Relaxed structures: Li4SrSe2I2

In Li4SrSe2I2, one I atom in 8 (4-fold site) was replaced by S, Cl or Te. All runs used one cell of 36 atoms, in which the atoms and the lattice relaxed.

Li4SrSe2I2 (P4/mmm), relaxed in PBEsol (GPAW):
{"group": "P4/mmm", "cell": {"a": 4.701, "c": 11.27}, "sites": [["I", "1a", 0, 0, 0], ["I", "1b", 0, 0, 0.5], ["Li", "4i", 0, 0.5, 0.1666], ["Se", "2h", 0.5, 0.5, 0.2372], ["Sr", "1d", 0.5, 0.5, 0.5]]}

S substituting for I (4-fold site) in Li4SrSe2I2 (P4/mmm), 1 in 8, spin-polarized, relaxed in PBEsol (GPAW):
{"group": "I4/mmm", "cell": {"a": 9.287, "c": 22.687}, "sites": [["I", "2b", 0, 0, 0.5], ["I", "4c", 0, 0.5, 0], ["I", "4d", 0, 0.5, 0.25], ["I", "4e", 0, 0, 0.2549], ["Li", "16n", 0, 0.2469, 0.171], ["Li", "16n", 0, 0.2526, 0.3385], ["S", "2a", 0, 0, 0], ["Se", "16m", 0.2458, 0.2458, 0.131], ["Sr", "8h", 0.231, 0.231, 0]]}

Cl substituting for I (4-fold site) in Li4SrSe2I2 (P4/mmm), 1 in 8, relaxed in PBEsol (GPAW):
{"group": "I4/mmm", "cell": {"a": 9.277, "c": 22.771}, "sites": [["Cl", "2a", 0, 0, 0], ["I", "2b", 0, 0, 0.5], ["I", "4c", 0, 0.5, 0], ["I", "4d", 0, 0.5, 0.25], ["I", "4e", 0, 0, 0.2531], ["Li", "16n", 0, 0.2485, 0.1698], ["Li", "16n", 0, 0.2513, 0.3367], ["Se", "16m", 0.2469, 0.2469, 0.1299], ["Sr", "8h", 0.2379, 0.2379, 0]]}

Te substituting for I (4-fold site) in Li4SrSe2I2 (P4/mmm), 1 in 8, spin-polarized, relaxed in PBEsol (GPAW):
{"group": "I4/mmm", "cell": {"a": 9.406, "c": 22.474}, "sites": [["I", "2b", 0, 0, 0.5], ["I", "4c", 0, 0.5, 0], ["I", "4d", 0, 0.5, 0.25], ["I", "4e", 0, 0, 0.2518], ["Li", "16n", 0, 0.2485, 0.1675], ["Li", "16n", 0, 0.252, 0.3343], ["Se", "16m", 0.2487, 0.2487, 0.1322], ["Sr", "8h", 0.2471, 0.2471, 0], ["Te", "2a", 0, 0, 0]]}
